Relaxed structures from a DFT study of Mo on W's site beside a vacancy of Se in free-standing monolayer 2H-WSe2

They can include metastable forms and reference structures, such as a clean host or a free molecule. Learned potentials proposed many of the starting structures, and made any amorphous part.

A slab (MoSe71W35, charge +2), relaxed in r2SCAN+rVV10:
107
Lattice="19.7951 0 0 -9.8975 17.143 0 0 0 19" pbc="T T F"
Se -0.001 1.905 7.713
Se 3.284 1.921 7.869
Se 6.589 1.907 7.926
Se 9.896 1.915 7.943
Se 13.205 1.908 7.925
Se 16.51 1.919 7.866
Se -1.661 4.744 7.853
Se 1.661 4.742 7.855
Se 4.951 4.766 7.922
Se 8.252 4.761 7.947
Se 11.542 4.76 7.947
Se 14.841 4.766 7.922
Se -3.308 7.61 7.922
Se -0.001 7.624 7.906
Se 3.309 7.611 7.922
Se 6.597 7.615 7.946
Se 13.198 7.616 7.945
Se -4.955 10.478 7.943
Se -1.648 10.474 7.927
Se 1.649 10.473 7.927
Se 4.953 10.478 7.943
Se 8.255 10.473 7.949
Se 11.54 10.472 7.949
Se -6.601 13.332 7.927
Se -3.306 13.329 7.932
Se -0.001 13.339 7.932
Se 3.306 13.33 7.932
Se 6.601 13.331 7.927
Se 9.897 13.339 7.928
Se -8.281 16.194 7.884
Se -4.949 16.195 7.907
Se -1.646 16.193 7.932
Se 1.646 16.191 7.932
Se 4.947 16.195 7.907
Se 8.281 16.194 7.884
Se 9.896 7.623 7.954
W 3.26 0.008 9.539
W 16.536 0.007 9.539
Mo 0 0.14 9.495
W -1.542 2.808 9.457
W 1.539 2.806 9.46
W 0.001 5.671 9.527
W 6.589 0.002 9.589
W 9.898 0.008 9.603
W 13.204 0.004 9.589
W 11.563 2.849 9.608
W 4.922 2.861 9.578
W 8.23 2.851 9.608
W 14.874 2.86 9.577
W -3.279 5.687 9.573
W 3.278 5.688 9.573
W 6.594 5.705 9.608
W 9.898 5.718 9.618
W 13.2 5.707 9.607
W -4.942 8.568 9.606
W -1.656 8.557 9.584
W 1.655 8.555 9.584
W 4.942 8.568 9.606
W 8.239 8.569 9.619
W 11.554 8.567 9.619
W -3.293 11.423 9.601
W 0.001 11.43 9.596
W 3.292 11.425 9.601
W 6.609 11.434 9.608
W 9.898 11.449 9.612
W 13.185 11.435 9.608
W -8.251 14.304 9.584
W -4.959 14.304 9.589
W -1.659 14.285 9.597
W 1.658 14.284 9.598
W 4.96 14.303 9.589
W 8.25 14.305 9.584
Se 3.171 1.909 11.185
Se 16.624 1.908 11.183
Se -1.586 4.655 11.189
Se 1.585 4.655 11.19
Se -0.001 7.569 11.224
Se -4.989 16.219 11.238
Se 4.988 16.22 11.237
Se -8.307 16.286 11.201
Se 8.307 16.287 11.201
Se 6.556 1.901 11.261
Se 9.896 1.908 11.272
Se 13.239 1.902 11.261
Se 4.917 4.749 11.257
Se 14.876 4.749 11.256
Se 8.241 4.753 11.279
Se 11.554 4.752 11.279
Se -3.282 7.584 11.256
Se 3.282 7.585 11.256
Se 6.583 7.609 11.279
Se 9.897 7.622 11.287
Se 13.212 7.61 11.279
Se -4.947 10.48 11.27
Se -1.642 10.459 11.261
Se 1.642 10.458 11.261
Se 4.945 10.48 11.27
Se 8.251 10.484 11.281
Se 11.544 10.483 11.28
Se -3.313 13.338 11.261
Se -0.001 13.336 11.262
Se 3.313 13.339 11.262
Se -6.606 13.361 11.263
Se 6.606 13.36 11.264
Se 9.897 13.372 11.263
Se -1.658 16.194 11.262
Se 1.658 16.193 11.262

A slab (MoSe71W35, charge +2), relaxed in r2SCAN+rVV10:
107
Lattice="19.7951 0 0 -9.8975 17.143 0 0 0 19" pbc="T T F"
Se -0.001 1.898 7.712
Se 3.274 1.929 7.874
Se 6.597 1.912 7.928
Se 9.895 1.907 7.948
Se 13.198 1.915 7.927
Se 16.519 1.927 7.868
Se -1.663 4.746 7.868
Se 1.664 4.74 7.873
Se 4.947 4.756 7.926
Se 11.551 4.764 7.95
Se 14.843 4.757 7.924
Se -3.299 7.615 7.924
Se -0.002 7.619 7.9
Se 3.3 7.616 7.926
Se 6.604 7.617 7.95
Se 13.191 7.62 7.949
Se -4.956 10.468 7.943
Se -1.656 10.479 7.932
Se 1.657 10.476 7.932
Se 4.952 10.468 7.944
Se 8.246 10.477 7.948
Se 11.55 10.475 7.947
Se -6.607 13.335 7.924
Se -3.297 13.333 7.931
Se -0.002 13.33 7.934
Se 3.298 13.335 7.931
Se 6.608 13.333 7.924
Se 9.896 13.325 7.924
Se -8.267 16.189 7.866
Se -4.952 16.185 7.909
Se -1.653 16.198 7.932
Se 1.654 16.195 7.931
Se 4.949 16.186 7.911
Se 8.27 16.192 7.865
Se 8.244 4.767 7.95
Se 9.895 7.613 7.956
W 3.263 0.02 9.537
W 16.535 0.019 9.535
Mo 0.002 0.111 9.466
W -1.532 2.801 9.468
W 1.522 2.796 9.477
W 0.002 5.681 9.533
W 6.578 0.005 9.59
W 13.213 0.01 9.589
W 4.922 2.849 9.581
W 14.878 2.849 9.578
W 8.237 2.862 9.611
W 11.555 2.857 9.611
W 3.29 5.701 9.581
W 6.58 5.706 9.613
W 9.899 5.705 9.621
W 13.211 5.712 9.611
W 16.503 5.698 9.579
W -4.94 8.556 9.608
W -1.643 8.56 9.587
W 1.638 8.556 9.587
W 4.944 8.556 9.609
W 8.249 8.577 9.621
W 11.543 8.573 9.62
W -6.598 11.443 9.608
W -3.307 11.43 9.602
W 0.002 11.419 9.597
W 3.304 11.434 9.602
W 6.596 11.439 9.608
W 9.899 11.431 9.609
W -8.262 14.309 9.577
W -4.958 14.287 9.588
W -1.65 14.294 9.598
W 1.648 14.29 9.598
W 4.962 14.285 9.588
W 8.261 14.315 9.576
W 0.003 17.136 9.604
Se 3.164 1.908 11.194
Se 16.634 1.908 11.191
Se -1.593 4.663 11.188
Se 1.592 4.662 11.192
Se -0.003 7.569 11.236
Se -4.996 16.209 11.234
Se 4.994 16.211 11.231
Se -8.305 16.287 11.192
Se 8.308 16.292 11.193
Se 6.564 1.902 11.263
Se 9.896 1.899 11.272
Se 13.234 1.905 11.262
Se 4.915 4.739 11.263
Se 14.876 4.739 11.26
Se 8.234 4.759 11.284
Se 11.562 4.757 11.283
Se -3.275 7.591 11.262
Se 3.275 7.594 11.263
Se 6.592 7.614 11.281
Se 9.896 7.615 11.288
Se 13.204 7.616 11.281
Se -4.949 10.472 11.272
Se -1.651 10.465 11.26
Se 1.652 10.463 11.261
Se 4.945 10.472 11.272
Se 8.245 10.492 11.281
Se 11.551 10.489 11.28
Se -3.306 13.343 11.262
Se -0.002 13.33 11.263
Se 3.307 13.346 11.263
Se -6.617 13.367 11.261
Se 6.619 13.365 11.26
Se 9.896 13.363 11.257
Se -1.667 16.199 11.264
Se 1.668 16.196 11.264

A slab (MoSe71W35, charge +1, net moment 1 μB), relaxed in r2SCAN+rVV10:
107
Lattice="19.7951 0 0 -9.8975 17.143 0 0 0 19" pbc="T T F"
Se -0.001 1.901 7.714
Se 3.277 1.927 7.872
Se 6.595 1.911 7.929
Se 9.895 1.909 7.946
Se 13.201 1.914 7.927
Se 16.516 1.925 7.866
Se -1.663 4.746 7.864
Se 1.663 4.741 7.867
Se 4.949 4.76 7.925
Se 8.247 4.766 7.95
Se 11.548 4.763 7.949
Se 14.841 4.761 7.924
Se -3.302 7.613 7.925
Se -0.002 7.621 7.903
Se 3.303 7.615 7.926
Se 6.603 7.617 7.949
Se 13.193 7.62 7.948
Se -4.956 10.472 7.943
Se -1.653 10.478 7.931
Se 1.655 10.475 7.931
Se 4.952 10.471 7.944
Se 8.249 10.476 7.948
Se 11.548 10.474 7.949
Se -6.605 13.335 7.927
Se -3.3 13.332 7.932
Se -0.002 13.333 7.934
Se 3.301 13.334 7.931
Se 6.607 13.332 7.927
Se 9.896 13.328 7.926
Se -8.272 16.191 7.871
Se -4.951 16.188 7.908
Se -1.65 16.197 7.933
Se 1.651 16.194 7.932
Se 4.948 16.189 7.91
Se 8.274 16.192 7.869
Se 9.896 7.617 7.956
W 3.262 0.017 9.536
W 16.536 0.016 9.534
Mo 0 0.119 9.473
W -1.537 2.805 9.463
W 1.529 2.8 9.471
W 0.002 5.678 9.53
W 6.581 0.004 9.588
W 13.21 0.009 9.588
W 4.92 2.854 9.579
W 8.237 2.859 9.609
W 11.556 2.855 9.609
W 14.879 2.853 9.576
W 3.286 5.696 9.578
W 6.585 5.707 9.61
W 9.899 5.709 9.62
W 13.206 5.711 9.609
W 16.506 5.693 9.576
W -4.94 8.561 9.607
W -1.647 8.56 9.585
W 1.643 8.556 9.586
W 4.944 8.561 9.607
W 8.247 8.575 9.619
W 11.546 8.571 9.619
W -6.601 11.441 9.607
W -3.304 11.427 9.601
W 0.002 11.423 9.596
W 3.301 11.432 9.601
W 6.599 11.437 9.607
W 9.899 11.435 9.609
W -8.262 14.309 9.578
W -4.958 14.292 9.588
W -1.653 14.292 9.597
W 1.65 14.288 9.597
W 4.961 14.291 9.587
W 8.26 14.314 9.577
W 0.002 17.141 9.602
Se 3.167 1.909 11.189
Se 16.63 1.908 11.187
Se -1.591 4.662 11.186
Se 1.59 4.66 11.19
Se -0.003 7.569 11.23
Se -4.994 16.213 11.233
Se 4.993 16.214 11.23
Se -8.306 16.288 11.192
Se 8.307 16.291 11.193
Se 6.561 1.902 11.259
Se 9.896 1.901 11.27
Se 13.236 1.905 11.257
Se 4.917 4.743 11.259
Se 14.874 4.743 11.256
Se 8.237 4.758 11.28
Se 11.56 4.755 11.279
Se -3.277 7.589 11.257
Se 3.277 7.592 11.257
Se 6.59 7.613 11.279
Se 9.896 7.617 11.286
Se 13.207 7.615 11.278
Se -4.949 10.475 11.27
Se -1.648 10.464 11.258
Se 1.649 10.462 11.258
Se 4.945 10.475 11.269
Se 8.247 10.49 11.279
Se 11.55 10.487 11.278
Se -3.308 13.341 11.26
Se -0.002 13.332 11.261
Se 3.309 13.344 11.26
Se -6.614 13.366 11.258
Se 6.616 13.364 11.257
Se 9.896 13.365 11.256
Se -1.664 16.198 11.261
Se 1.665 16.195 11.261

A slab (MoSe71W35), relaxed in r2SCAN+rVV10:
107
Lattice="19.7951 0 0 -9.8975 17.143 0 0 0 19" pbc="T T F"
Se -0.001 1.903 7.714
Se 3.279 1.925 7.869
Se 6.593 1.912 7.929
Se 9.898 1.911 7.946
Se 13.202 1.912 7.93
Se 16.515 1.925 7.869
Se -1.663 4.744 7.862
Se 1.663 4.744 7.862
Se 4.953 4.764 7.925
Se 14.841 4.763 7.926
Se -3.305 7.614 7.927
Se 0 7.623 7.904
Se 3.304 7.614 7.926
Se -4.954 10.474 7.944
Se -1.653 10.477 7.932
Se 1.653 10.477 7.931
Se 4.953 10.474 7.944
Se -6.606 13.333 7.93
Se -3.302 13.332 7.933
Se 0 13.335 7.934
Se 3.301 13.333 7.933
Se 6.605 13.333 7.93
Se 9.897 13.329 7.927
Se -8.275 16.192 7.873
Se -4.948 16.19 7.909
Se -1.649 16.195 7.934
Se 1.649 16.195 7.934
Se 4.948 16.191 7.91
Se 8.275 16.192 7.874
Se 8.249 4.764 7.951
Se 11.546 4.764 7.952
Se 6.601 7.619 7.95
Se 9.897 7.619 7.958
Se 13.193 7.618 7.951
Se 8.249 10.474 7.951
Se 11.545 10.474 7.951
W 3.26 0.015 9.534
W 16.535 0.014 9.535
Mo 0 0.124 9.475
W -1.536 2.805 9.463
W 1.535 2.805 9.463
W 0 5.677 9.527
W 6.585 0.006 9.587
W 9.897 0.002 9.602
W 13.21 0.006 9.588
W 4.916 2.856 9.576
W 8.237 2.855 9.609
W 11.557 2.855 9.609
W 14.878 2.856 9.577
W -3.285 5.691 9.575
W 3.285 5.69 9.574
W 6.59 5.709 9.609
W 9.897 5.713 9.621
W 13.205 5.709 9.61
W -4.943 8.564 9.607
W -1.648 8.558 9.584
W 1.647 8.559 9.584
W 4.942 8.565 9.607
W 8.246 8.572 9.62
W 11.548 8.572 9.62
W -6.602 11.437 9.608
W -3.3 11.428 9.601
W 0 11.425 9.596
W 3.3 11.428 9.601
W 6.601 11.437 9.608
W 9.897 11.438 9.61
W -8.262 14.312 9.578
W -4.958 14.295 9.587
W -1.653 14.288 9.597
W 1.653 14.288 9.597
W 4.958 14.295 9.588
W 8.261 14.311 9.578
Se 3.167 1.908 11.183
Se 16.628 1.908 11.184
Se -1.588 4.66 11.186
Se 1.589 4.66 11.186
Se 0 7.569 11.226
Se -4.993 16.216 11.23
Se 4.993 16.216 11.231
Se -8.307 16.29 11.192
Se 8.307 16.289 11.192
Se 6.558 1.904 11.255
Se 9.897 1.903 11.27
Se 13.236 1.904 11.256
Se 4.918 4.745 11.255
Se 14.876 4.745 11.255
Se 8.237 4.755 11.278
Se 11.557 4.756 11.278
Se -3.279 7.588 11.254
Se 3.278 7.588 11.253
Se 6.587 7.614 11.277
Se 9.897 7.619 11.286
Se 13.207 7.614 11.278
Se -4.946 10.477 11.269
Se -1.647 10.462 11.256
Se 1.647 10.462 11.257
Se 4.946 10.477 11.269
Se 8.247 10.488 11.278
Se 11.548 10.487 11.278
Se -3.309 13.342 11.258
Se 0 13.333 11.26
Se 3.309 13.342 11.258
Se -6.614 13.365 11.255
Se 6.613 13.365 11.256
Se 9.898 13.366 11.256
Se -1.663 16.196 11.259
Se 1.662 16.196 11.259

A slab (MoSe71W35, net moment 2 μB), relaxed in r2SCAN+rVV10:
107
Lattice="19.7951 0 0 -9.8975 17.143 0 0 0 19" pbc="T T F"
Se -0.004 1.874 7.719
Se -1.662 4.772 7.841
Se -8.219 16.16 7.822
Se 8.23 16.171 7.834
Se 3.261 1.929 7.897
Se 6.59 1.911 7.932
Se 13.202 1.915 7.93
Se 16.524 1.925 7.881
Se 1.658 4.749 7.868
Se 4.944 4.757 7.933
Se 14.843 4.762 7.925
Se -3.302 7.618 7.924
Se -0.001 7.637 7.895
Se 3.301 7.616 7.922
Se 6.599 7.612 7.947
Se 13.195 7.617 7.944
Se -4.949 10.471 7.936
Se -1.653 10.486 7.925
Se 1.653 10.484 7.927
Se 4.947 10.468 7.936
Se 8.246 10.468 7.939
Se 11.551 10.466 7.938
Se -6.592 13.324 7.919
Se -3.295 13.335 7.928
Se -0.001 13.339 7.932
Se 3.297 13.337 7.928
Se 6.596 13.323 7.915
Se 9.899 13.319 7.904
Se -4.942 16.192 7.909
Se -1.649 16.199 7.939
Se 1.649 16.199 7.937
Se 4.939 16.192 7.903
Se 9.894 1.911 7.952
Se 8.244 4.762 7.956
Se 11.548 4.761 7.954
Se 9.895 7.611 7.954
Mo 0.031 0.019 9.409
W 3.266 0.003 9.535
W 16.518 0.004 9.532
W 1.477 2.841 9.489
W -1.498 2.882 9.455
W -0.005 5.7 9.524
W 6.582 0.006 9.593
W 9.899 0.002 9.608
W 13.212 0.009 9.59
W 4.922 2.85 9.584
W 8.231 2.855 9.615
W 11.557 2.852 9.613
W 14.879 2.858 9.574
W -3.279 5.694 9.572
W 3.277 5.704 9.579
W 6.582 5.709 9.613
W 9.898 5.709 9.621
W 13.209 5.714 9.608
W -4.942 8.565 9.602
W -1.646 8.573 9.579
W 1.646 8.566 9.58
W 4.94 8.561 9.603
W 8.245 8.571 9.613
W 11.547 8.569 9.613
W -6.597 11.431 9.598
W -3.301 11.431 9.596
W 0 11.429 9.593
W 3.301 11.434 9.596
W 6.594 11.431 9.597
W 9.901 11.432 9.593
W -8.257 14.306 9.554
W -4.95 14.291 9.583
W -1.652 14.29 9.598
W 1.65 14.29 9.597
W 4.957 14.295 9.58
W 8.258 14.305 9.55
Se 3.142 1.914 11.18
Se 16.658 1.923 11.163
Se -1.578 4.69 11.207
Se 1.574 4.687 11.205
Se -3.277 7.594 11.248
Se -0.003 7.587 11.223
Se -6.617 13.361 11.241
Se 6.62 13.362 11.24
Se 9.897 13.364 11.231
Se -4.992 16.209 11.232
Se 4.99 16.211 11.233
Se -8.302 16.267 11.183
Se 8.317 16.276 11.162
Se 6.556 1.9 11.268
Se 9.896 1.904 11.275
Se 13.242 1.906 11.26
Se 4.909 4.743 11.257
Se 14.881 4.746 11.252
Se 8.235 4.758 11.281
Se 11.561 4.757 11.278
Se 3.274 7.599 11.256
Se 6.587 7.616 11.276
Se 9.896 7.619 11.281
Se 13.207 7.618 11.274
Se -4.947 10.476 11.264
Se -1.649 10.471 11.255
Se 1.649 10.469 11.253
Se 4.945 10.476 11.263
Se 8.248 10.49 11.265
Se 11.548 10.487 11.267
Se -3.308 13.341 11.259
Se 0 13.334 11.261
Se 3.311 13.345 11.256
Se -1.663 16.197 11.263
Se 1.666 16.196 11.262

A slab (MoSe71W35), relaxed in HSE06:
107
Lattice="19.7233 0 0 -9.8616 17.0809 0 0 0 19" pbc="T T F"
Se 0.001 1.892 7.726
Se 3.269 1.92 7.869
Se 6.569 1.906 7.927
Se 9.861 1.905 7.941
Se 13.153 1.905 7.925
Se 16.456 1.92 7.866
Se -1.656 4.726 7.863
Se 1.658 4.726 7.863
Se 4.936 4.747 7.923
Se 8.219 4.747 7.946
Se 11.504 4.748 7.946
Se 14.788 4.747 7.922
Se -3.293 7.586 7.924
Se 0 7.595 7.902
Se 3.292 7.586 7.925
Se 6.577 7.592 7.946
Se 13.146 7.592 7.946
Se -4.936 10.437 7.941
Se -1.647 10.439 7.928
Se 1.646 10.439 7.928
Se 4.936 10.436 7.94
Se 8.22 10.437 7.946
Se 11.504 10.437 7.946
Se -6.582 13.286 7.927
Se -3.29 13.285 7.929
Se 0 13.287 7.931
Se 3.289 13.284 7.929
Se 6.581 13.285 7.925
Se 9.862 13.281 7.922
Se -8.249 16.138 7.873
Se -4.932 16.133 7.907
Se -1.644 16.137 7.93
Se 1.643 16.136 7.929
Se 4.931 16.132 7.905
Se 8.25 16.134 7.872
Se 9.862 7.592 7.953
W 3.247 0.016 9.53
W 16.475 0.015 9.527
Mo -0.001 0.118 9.47
W -1.535 2.795 9.46
W 1.536 2.795 9.461
W 0.001 5.657 9.524
W 6.561 0.006 9.581
W 9.861 0.002 9.594
W 13.162 0.006 9.579
W 4.9 2.848 9.572
W 8.208 2.846 9.601
W 11.515 2.846 9.6
W 14.824 2.847 9.569
W -3.274 5.67 9.569
W 3.274 5.67 9.57
W 6.567 5.69 9.602
W 9.862 5.693 9.612
W 13.157 5.69 9.601
W -4.925 8.534 9.6
W -1.641 8.528 9.578
W 1.641 8.528 9.579
W 4.925 8.534 9.6
W 8.217 8.542 9.612
W 11.506 8.542 9.612
W -6.578 11.396 9.601
W -3.289 11.388 9.594
W 0 11.384 9.589
W 3.288 11.387 9.593
W 6.577 11.396 9.6
W 9.862 11.398 9.602
W -4.941 14.244 9.581
W -1.648 14.237 9.59
W 1.647 14.237 9.589
W 4.941 14.243 9.58
W -8.234 14.263 9.571
W 8.232 14.26 9.57
Se 3.16 1.902 11.179
Se 6.536 1.898 11.246
Se 13.188 1.897 11.244
Se 16.563 1.9 11.176
Se -1.583 4.644 11.179
Se 1.584 4.645 11.18
Se 4.903 4.73 11.247
Se 14.821 4.728 11.245
Se 0 7.542 11.218
Se -3.267 7.561 11.244
Se 3.267 7.562 11.244
Se -1.641 10.425 11.247
Se 1.641 10.426 11.247
Se -6.591 13.318 11.245
Se -3.298 13.294 11.248
Se 0 13.286 11.249
Se 3.297 13.294 11.247
Se 6.59 13.317 11.245
Se 9.861 13.319 11.246
Se -1.656 16.138 11.248
Se 1.657 16.138 11.247
Se -8.28 16.233 11.183
Se -4.975 16.158 11.221
Se 4.975 16.158 11.219
Se 8.277 16.23 11.18
Se 9.862 1.897 11.258
Se 8.209 4.739 11.267
Se 11.515 4.739 11.266
Se 6.565 7.587 11.267
Se 9.862 7.592 11.274
Se 13.159 7.587 11.266
Se -4.929 10.44 11.258
Se 4.929 10.44 11.258
Se 11.505 10.45 11.267
Se 8.218 10.45 11.266

A slab (MoSe71W35, charge -1, net moment 1 μB), relaxed in r2SCAN+rVV10:
107
Lattice="19.7951 0 0 -9.8975 17.143 0 0 0 19" pbc="T T F"
Se 0 1.874 7.717
Se -8.231 16.166 7.839
Se 8.232 16.167 7.839
Se 3.265 1.927 7.892
Se 6.588 1.911 7.938
Se 13.206 1.911 7.937
Se 16.53 1.927 7.889
Se -1.659 4.756 7.859
Se 1.659 4.754 7.862
Se 4.948 4.759 7.934
Se 14.846 4.76 7.932
Se -3.303 7.614 7.926
Se 0 7.638 7.896
Se 3.302 7.613 7.927
Se -4.949 10.471 7.941
Se -1.652 10.484 7.929
Se 1.652 10.483 7.929
Se 4.948 10.47 7.941
Se 8.246 10.467 7.944
Se 11.548 10.467 7.944
Se -6.594 13.324 7.921
Se -3.298 13.336 7.933
Se 0 13.34 7.937
Se 3.297 13.336 7.933
Se 6.593 13.323 7.921
Se 9.898 13.321 7.912
Se -4.944 16.195 7.913
Se -1.649 16.198 7.941
Se 1.648 16.198 7.941
Se 4.944 16.194 7.912
Se 9.897 1.911 7.957
Se 8.246 4.759 7.959
Se 11.548 4.759 7.958
Se 6.598 7.613 7.951
Se 9.897 7.612 7.958
Se 13.196 7.614 7.95
Mo 0.002 0.032 9.423
W 3.264 0.007 9.538
W 16.531 0.008 9.536
W -1.486 2.853 9.472
W 1.484 2.85 9.475
W -0.001 5.703 9.526
W 6.585 0.004 9.596
W 9.897 0.001 9.611
W 13.209 0.004 9.595
W 4.913 2.857 9.583
W 8.234 2.852 9.618
W 11.561 2.852 9.617
W 14.881 2.857 9.581
W -3.278 5.695 9.576
W 3.277 5.694 9.578
W 6.586 5.709 9.614
W 9.897 5.709 9.624
W 13.209 5.709 9.612
W -4.94 8.565 9.605
W -1.646 8.567 9.581
W 1.646 8.567 9.582
W 4.939 8.564 9.606
W 8.245 8.569 9.617
W 11.55 8.569 9.616
W -6.598 11.432 9.601
W -3.299 11.431 9.599
W 0 11.43 9.595
W 3.299 11.431 9.599
W 6.597 11.432 9.601
W 9.897 11.432 9.597
W -8.253 14.303 9.559
W -4.956 14.293 9.586
W -1.653 14.289 9.601
W 1.652 14.29 9.601
W 4.955 14.293 9.585
W 8.253 14.303 9.558
Se 3.139 1.919 11.177
Se 16.656 1.92 11.175
Se -1.573 4.685 11.205
Se 1.571 4.684 11.206
Se -0.001 7.586 11.225
Se -6.617 13.36 11.246
Se 6.616 13.361 11.246
Se 9.897 13.365 11.235
Se -4.994 16.213 11.234
Se 4.994 16.213 11.232
Se -8.311 16.27 11.179
Se 8.311 16.27 11.178
Se 6.552 1.902 11.265
Se 9.898 1.903 11.277
Se 13.243 1.902 11.264
Se 4.911 4.745 11.259
Se 14.883 4.745 11.257
Se 8.235 4.756 11.282
Se 11.56 4.756 11.281
Se -3.276 7.593 11.252
Se 3.275 7.593 11.253
Se 6.585 7.615 11.277
Se 9.897 7.619 11.283
Se 13.209 7.615 11.276
Se -4.946 10.477 11.265
Se -1.648 10.467 11.255
Se 1.647 10.468 11.255
Se 4.945 10.477 11.265
Se 8.248 10.487 11.269
Se 11.547 10.487 11.269
Se -3.311 13.342 11.259
Se 0 13.334 11.262
Se 3.311 13.342 11.259
Se -1.663 16.194 11.266
Se 1.663 16.194 11.266

A slab (MoSe71W35, charge -1, net moment 1 μB), relaxed in HSE06:
107
Lattice="19.7233 0 0 -9.8616 17.0809 0 0 0 19" pbc="T T F"
Se -0.001 1.862 7.725
Se -8.2 16.109 7.836
Se 8.2 16.109 7.837
Se 3.255 1.922 7.889
Se 6.566 1.905 7.937
Se 13.157 1.905 7.937
Se 16.467 1.921 7.889
Se -1.655 4.737 7.857
Se 1.655 4.736 7.858
Se 4.933 4.744 7.932
Se 14.79 4.744 7.932
Se -3.291 7.586 7.926
Se 0 7.612 7.894
Se 3.291 7.585 7.926
Se 6.575 7.587 7.95
Se 13.148 7.587 7.949
Se -4.93 10.433 7.939
Se -1.646 10.446 7.928
Se 1.646 10.446 7.928
Se 4.93 10.433 7.94
Se 8.216 10.43 7.942
Se 11.507 10.43 7.942
Se -6.569 13.276 7.919
Se -3.285 13.288 7.932
Se 0 13.293 7.936
Se 3.285 13.288 7.932
Se 6.569 13.276 7.919
Se 9.862 13.274 7.909
Se -4.925 16.137 7.912
Se -1.642 16.14 7.941
Se 1.642 16.14 7.941
Se 4.925 16.137 7.912
Se 9.862 1.905 7.957
Se 8.217 4.743 7.958
Se 11.506 4.743 7.958
Se 9.861 7.585 7.957
Mo 0.002 0.022 9.416
W 3.255 0.01 9.532
W 16.468 0.011 9.533
W -1.487 2.842 9.467
W 1.485 2.84 9.468
W 0 5.683 9.518
W 6.562 0.005 9.591
W 9.862 0.002 9.607
W 13.161 0.005 9.591
W 4.897 2.848 9.578
W 8.205 2.844 9.613
W 11.518 2.844 9.614
W 14.826 2.849 9.578
W -3.266 5.673 9.572
W 3.266 5.673 9.572
W 6.563 5.69 9.609
W 9.861 5.69 9.62
W 13.16 5.69 9.609
W -4.923 8.534 9.601
W -1.64 8.536 9.576
W 1.64 8.536 9.576
W 4.922 8.534 9.601
W 8.215 8.539 9.612
W 11.508 8.539 9.612
W -6.574 11.39 9.596
W -3.287 11.39 9.594
W 0 11.389 9.59
W 3.287 11.39 9.594
W 6.574 11.391 9.596
W 9.862 11.391 9.592
W -4.937 14.242 9.58
W -1.646 14.238 9.597
W 1.646 14.238 9.597
W 4.937 14.242 9.581
W -8.223 14.251 9.552
W 8.223 14.251 9.552
Se 3.132 1.913 11.169
Se 16.591 1.914 11.169
Se -1.565 4.668 11.195
Se 1.564 4.667 11.195
Se -3.263 7.565 11.243
Se 0 7.557 11.215
Se 3.263 7.565 11.243
Se -1.641 10.429 11.246
Se 1.641 10.429 11.246
Se -6.593 13.313 11.237
Se 6.594 13.313 11.237
Se 9.862 13.318 11.225
Se -8.281 16.21 11.167
Se -4.976 16.154 11.225
Se 4.976 16.155 11.226
Se 8.283 16.211 11.167
Se 6.529 1.896 11.257
Se 9.862 1.898 11.27
Se 13.194 1.897 11.257
Se 4.895 4.73 11.25
Se 8.205 4.74 11.275
Se 11.518 4.741 11.275
Se 14.829 4.73 11.25
Se 6.562 7.589 11.269
Se 9.862 7.593 11.275
Se 13.161 7.589 11.268
Se -4.928 10.44 11.257
Se 4.928 10.44 11.257
Se 8.219 10.451 11.261
Se 11.505 10.451 11.261
Se -3.299 13.294 11.251
Se 0 13.286 11.255
Se 3.299 13.294 11.251
Se -1.657 16.136 11.258
Se 1.657 16.136 11.259

A slab (MoSe71W35, charge -2), relaxed in r2SCAN+rVV10:
107
Lattice="19.7951 0 0 -9.8975 17.143 0 0 0 19" pbc="T T F"
Se -0.001 1.866 7.704
Se -8.23 16.143 7.825
Se 8.23 16.144 7.826
Se 3.235 1.934 7.916
Se 6.58 1.909 7.947
Se 13.215 1.909 7.948
Se 16.559 1.934 7.917
Se -1.657 4.78 7.863
Se 1.656 4.778 7.865
Se 4.939 4.755 7.949
Se 14.855 4.755 7.949
Se -3.301 7.619 7.938
Se 3.3 7.618 7.938
Se 0 7.659 7.899
Se -1.653 10.492 7.938
Se 1.652 10.492 7.938
Se -6.591 13.315 7.922
Se -3.297 13.338 7.939
Se 0 13.346 7.945
Se 3.297 13.338 7.94
Se 6.591 13.315 7.923
Se 9.897 13.304 7.908
Se -4.946 16.195 7.911
Se 4.946 16.195 7.912
Se 9.898 1.911 7.971
Se 8.243 4.755 7.976
Se 11.552 4.755 7.977
Se 6.594 7.608 7.966
Se 9.897 7.605 7.974
Se 13.2 7.607 7.965
Se -4.948 10.469 7.951
Se 4.948 10.469 7.952
Se 8.244 10.458 7.954
Se 11.55 10.458 7.953
Se -1.649 16.2 7.951
Se 1.649 16.2 7.952
Mo 0.001 0.007 9.386
W -1.415 2.909 9.491
W 1.414 2.904 9.492
W -0.002 5.738 9.534
W -6.649 17.121 9.531
W 6.648 17.12 9.533
W 6.58 0.002 9.603
W 9.897 0.001 9.622
W 13.215 0.002 9.604
W 8.229 2.845 9.631
W 11.566 2.845 9.631
W 4.906 2.85 9.591
W 14.888 2.851 9.592
W -3.27 5.703 9.589
W 3.269 5.703 9.59
W 6.579 5.704 9.628
W 9.897 5.704 9.64
W 13.216 5.705 9.628
W -4.938 8.566 9.618
W -1.645 8.579 9.591
W 1.644 8.579 9.591
W 4.937 8.566 9.618
W 8.243 8.563 9.63
W 11.552 8.563 9.629
W -6.598 11.43 9.608
W -3.3 11.436 9.607
W 0 11.438 9.604
W 3.3 11.436 9.608
W 6.597 11.43 9.609
W 9.897 11.422 9.603
W -4.957 14.295 9.587
W -1.654 14.292 9.609
W 1.653 14.292 9.61
W 4.956 14.295 9.589
W 8.254 14.291 9.553
W 11.541 14.291 9.552
Se 3.1 1.916 11.16
Se 16.696 1.917 11.159
Se -1.56 4.717 11.237
Se 1.558 4.715 11.235
Se -0.001 7.607 11.239
Se -6.619 13.363 11.25
Se 9.898 13.358 11.232
Se -5.007 16.213 11.235
Se 5.006 16.213 11.237
Se -8.331 16.266 11.172
Se 8.333 16.266 11.172
Se 6.541 1.896 11.276
Se 9.897 1.9 11.29
Se 13.254 1.896 11.277
Se 4.899 4.737 11.268
Se 8.231 4.75 11.294
Se 14.896 4.738 11.268
Se 11.564 4.75 11.294
Se -3.272 7.601 11.264
Se 3.271 7.6 11.265
Se 6.581 7.612 11.289
Se 9.897 7.615 11.296
Se 13.213 7.612 11.289
Se -4.946 10.481 11.274
Se -1.649 10.478 11.264
Se 1.648 10.477 11.265
Se 4.946 10.48 11.275
Se 8.247 10.484 11.278
Se 11.548 10.485 11.277
Se -3.316 13.348 11.265
Se 0 13.34 11.271
Se 3.315 13.347 11.266
Se 6.619 13.363 11.251
Se -1.667 16.195 11.275
Se 1.667 16.195 11.276
